Relaxed crystal structures

Y3C (Immm), relaxed in rev-vdW-DF2:
{"group": "Immm", "cell": {"a": 3.57, "b": 5.001, "c": 11.192}, "sites": [["Y", "2a", 0, 0, 0], ["Y", "4i", 0, 0, 0.3485], ["C", "2d", 0.5, 0, 0.5]]}

YCI (C2/m), relaxed in rev-vdW-DF2:
{"group": "C2/m", "cell": {"a": 7.221, "b": 3.883, "c": 10.449, "beta": 92.72}, "sites": [["Y", "4i", 0.6396, 0, 0.1322], ["C", "4i", 0.9221, 0, 0.0312], ["I", "4i", 0.3172, 0, 0.3331]]}

YCCl (C2/m), relaxed in rev-vdW-DF2:
{"group": "C2/m", "cell": {"a": 6.831, "b": 3.715, "c": 9.358, "beta": 95.58}, "sites": [["Y", "4i", 0.643, 0, 0.1606], ["C", "4i", 0.9268, 0, 0.0422], ["Cl", "4i", 0.3239, 0, 0.3426]]}

Y3C4I2 (C2/m), relaxed in rev-vdW-DF2:
{"group": "C2/m", "cell": {"a": 7.297, "b": 3.807, "c": 13.507, "beta": 95.28}, "sites": [["Y", "2a", 0, 0, 0], ["Y", "4i", 0.7719, 0, 0.215], ["C", "4i", 0.3029, 0, 0.0903], ["C", "4i", 0.4685, 0, 0.1375], ["I", "4i", 0.1306, 0, 0.3711]]}

Y2CI (P-3m1), relaxed in rev-vdW-DF2:
{"group": "P-3m1", "cell": {"a": 3.747, "c": 16.548}, "sites": [["Y", "2d", "1/3", "2/3", 0.1035], ["C", "2d", "2/3", "1/3", 0.1805], ["Y", "2c", 0, 0, 0.2625], ["I", "2d", "1/3", "2/3", 0.3945]]}

Y3C4I2 (Cmc21), relaxed in rev-vdW-DF2:
{"group": "Cmc2_1", "cell": {"a": 3.804, "b": 7.251, "c": 26.853}, "sites": [["Y", "4a", 0, 0.1419, 0.25], ["Y", "4a", 0, 0.8796, 0.359], ["Y", "4a", 0, 0.4054, 0.1409], ["C", "4a", 0, 0.4306, 0.2956], ["C", "4a", 0, 0.8538, 0.2043], ["C", "4a", 0, 0.5879, 0.3199], ["C", "4a", 0, 0.6966, 0.1801], ["I", "4a", 0, 0.2135, 0.4371], ["I", "4a", 0, 0.0752, 0.063]]}

YCI (P21/c), relaxed in rev-vdW-DF2:
{"group": "P2_1/c", "cell": {"a": 11.19, "b": 3.867, "c": 20.781, "beta": 95.31}, "sites": [["Y", "4e", 0.1067, 0.4549, 0.0652], ["Y", "4e", 0.4405, 0.7898, 0.065], ["Y", "4e", 0.7751, 0.1152, 0.0665], ["C", "4e", 0.9501, 0.042, 0.0132], ["C", "4e", 0.2825, 0.3816, 0.0119], ["C", "4e", 0.617, 0.7091, 0.013], ["I", "4e", 0.2391, 0.9453, 0.164], ["I", "4e", 0.5711, 0.2772, 0.1651], ["I", "4e", 0.9071, 0.6066, 0.1661]]}

Y2C3I (C2/m), relaxed in rev-vdW-DF2:
{"group": "C2/m", "cell": {"a": 7.29, "b": 3.772, "c": 16.866, "beta": 100.97}, "sites": [["Y", "4i", 0.4116, 0, 0.0946], ["Y", "4i", 0.2209, 0, 0.2668], ["C", "4i", 0.0868, 0, 0.0172], ["C", "4i", 0.7301, 0, 0.1641], ["C", "4i", 0.9044, 0, 0.2043], ["I", "4i", 0.61, 0, 0.3945]]}

YC2 (I4/mmm), relaxed in rev-vdW-DF2:
{"group": "I4/mmm", "cell": {"a": 3.652, "c": 6.181}, "sites": [["Y", "2a", 0, 0, 0], ["C", "4e", 0, 0, 0.3949]]}

Y3C5I (C2/m), relaxed in rev-vdW-DF2:
{"group": "C2/m", "cell": {"a": 7.306, "b": 3.731, "c": 22.713, "beta": 90.59}, "sites": [["Y", "4i", 0.6363, 0, 0.0661], ["Y", "4i", 0.9029, 0, 0.2048], ["Y", "4i", 0.1753, 0, 0.3303], ["C", "4i", 0.9231, 0, 0.0144], ["C", "4i", 0.347, 0, 0.1217], ["C", "4i", 0.1907, 0, 0.1477], ["C", "4i", 0.6168, 0, 0.2551], ["C", "4i", 0.4613, 0, 0.2842], ["I", "4i", 0.8466, 0, 0.4236]]}

Y3C4I2 (C2), relaxed in rev-vdW-DF2:
{"group": "C2", "cell": {"a": 6.684, "b": 4.109, "c": 13.949, "beta": 102.6}, "sites": [["Y", "2a", 0, 0, 0], ["Y", "4c", 0.7138, 0.1041, 0.2182], ["C", "4c", 0.8877, 0.4155, 0.0921], ["C", "4c", 0.8324, 0.6527, 0.1438], ["I", "4c", 0.1218, 0.117, 0.3731]]}

Y3C4I2 (P2/c), relaxed in rev-vdW-DF2:
{"group": "P2/a", "cell": {"a": 6.841, "b": 4.176, "c": 13.583, "beta": 102.09}, "sites": [["Y", "2e", 0.25, 0.1883, 0], ["Y", "4g", 0.9561, 0.2926, 0.2125], ["C", "4g", 0.1378, 0.6145, 0.0894], ["C", "4g", 0.0747, 0.8591, 0.1347], ["I", "4g", 0.3602, 0.231, 0.3701]]}
